Relaxed structures from a DFT study of gaseous GaCl2(OMe); name: dichloro(methoxo)gallium

They can include metastable forms and fragments. An ion may have rearranged or come apart. Learned potentials proposed many of the starting structures.

The neutral form of GaCl2(OMe) (1 C, 2 Cl, 1 Ga, 3 H and 1 O atoms, singlet), relaxed in ωB97X-D3(BJ):
8
pbc="F F F"
Ga -1.335 -0.22 -0.614
Cl -2.459 -0.57 -2.361
Cl -2.295 -0.081 1.27
C 1.244 0.183 0.391
O 0.41 -0.054 -0.735
H 1.792 1.117 0.239
H 0.681 0.258 1.328
H 1.963 -0.635 0.482

The cation of GaCl2(OMe) (1 C, 2 Cl, 1 Ga, 3 H and 1 O atoms, charge +1, doublet), relaxed in ωB97X-D3(BJ):
8
pbc="F F F"
Ga -1.622 0.141 -0.609
Cl -2.132 -0.738 -2.393
Cl -2.291 0.916 1.179
C 1.196 -0.096 0.435
O 0.35 0.292 -0.563
H 1.817 0.789 0.692
H 0.72 -0.556 1.3
H 1.962 -0.747 -0.041

The anion of GaCl2(OMe) (1 C, 2 Cl, 1 Ga, 3 H and 1 O atoms, charge -1, doublet), relaxed in ωB97X-D3(BJ):
8
pbc="F F F"
Ga -1.517 -0.448 -0.73
Cl -2.389 -0.101 1.341
Cl -0.679 -2.562 -0.709
C 0.943 0.614 0.051
O -0.078 0.7 -0.905
H 1.724 1.352 -0.185
H 0.58 0.824 1.069
H 1.416 -0.38 0.068
